Relaxed structures: Fm-3m LiCl(100) on Fm-3m CsF(100)

5 cells of LiCl(100) on 4 of CsF(100), with [031] along [011]; the film is strained by +4.7% and +4.7% in the plane and −2.8% along its normal. The learned potential PET-MAD placed the film on the substrate, for up to three pairs of terminations. DFT then relaxed up to 6 Å on each side of the interface, with the rest of the substrate held and the rest of the film rigid, and the same atoms of each slab alone.

The strained slab of Fm-3m LiCl(100) alone (40 Cl and 40 Li atoms), relaxed in r2SCAN+rVV10:
80
Lattice="8.4155 0 0 0 8.4155 0 0 0 30.72" pbc="T T F"
Cl 0.778 1.139 6.665
Cl 4.144 2.822 6.665
Cl 7.511 4.505 6.665
Cl 2.461 6.189 6.665
Cl 5.828 7.872 6.665
Li 3.305 0.3 6.838
Li 6.671 1.983 6.838
Li 1.622 3.666 6.838
Li 4.988 5.349 6.838
Li 8.354 7.032 6.838
Li 0.78 1.142 9.15
Li 4.147 2.825 9.15
Li 7.513 4.508 9.15
Li 2.464 6.191 9.15
Li 5.83 7.874 9.15
Cl 3.304 0.299 9.209
Cl 6.67 1.982 9.209
Cl 1.621 3.666 9.209
Cl 4.987 5.349 9.209
Cl 8.353 7.032 9.209
Li 3.304 0.301 11.653
Cl 0.78 1.143 11.653
Li 6.67 1.984 11.653
Cl 4.146 2.826 11.653
Li 1.621 3.667 11.653
Cl 7.512 4.509 11.653
Li 4.987 5.35 11.653
Cl 2.463 6.192 11.653
Li 8.354 7.034 11.653
Cl 5.829 7.875 11.653
Cl 3.304 0.301 14.124
Li 0.78 1.143 14.124
Cl 6.67 1.984 14.124
Li 4.146 2.826 14.124
Cl 1.621 3.667 14.124
Li 7.512 4.509 14.124
Cl 4.987 5.35 14.124
Li 2.463 6.192 14.124
Cl 8.354 7.034 14.124
Li 5.829 7.875 14.124
Li 3.304 0.301 16.595
Cl 0.78 1.143 16.595
Li 6.67 1.984 16.595
Cl 4.146 2.826 16.595
Li 1.621 3.667 16.595
Cl 7.512 4.509 16.595
Li 4.987 5.35 16.595
Cl 2.463 6.192 16.595
Li 8.354 7.034 16.595
Cl 5.829 7.875 16.595
Cl 3.304 0.301 19.066
Li 0.78 1.143 19.066
Cl 6.67 1.984 19.066
Li 4.146 2.826 19.066
Cl 1.621 3.667 19.066
Li 7.512 4.509 19.066
Cl 4.987 5.35 19.066
Li 2.463 6.192 19.066
Cl 8.354 7.034 19.066
Li 5.829 7.875 19.066
Cl 0.776 1.139 21.511
Cl 4.143 2.822 21.511
Cl 7.509 4.505 21.511
Cl 2.459 6.189 21.511
Cl 5.826 7.872 21.511
Li 3.321 0.31 21.571
Li 6.687 1.993 21.571
Li 1.637 3.676 21.571
Li 5.004 5.359 21.571
Li 8.37 7.043 21.571
Li 0.785 1.146 23.882
Li 4.151 2.83 23.882
Li 7.517 4.513 23.882
Li 2.468 6.196 23.882
Li 5.834 7.879 23.882
Cl 3.305 0.298 24.055
Cl 6.671 1.981 24.055
Cl 1.622 3.664 24.055
Cl 4.988 5.348 24.055
Cl 8.354 7.031 24.055
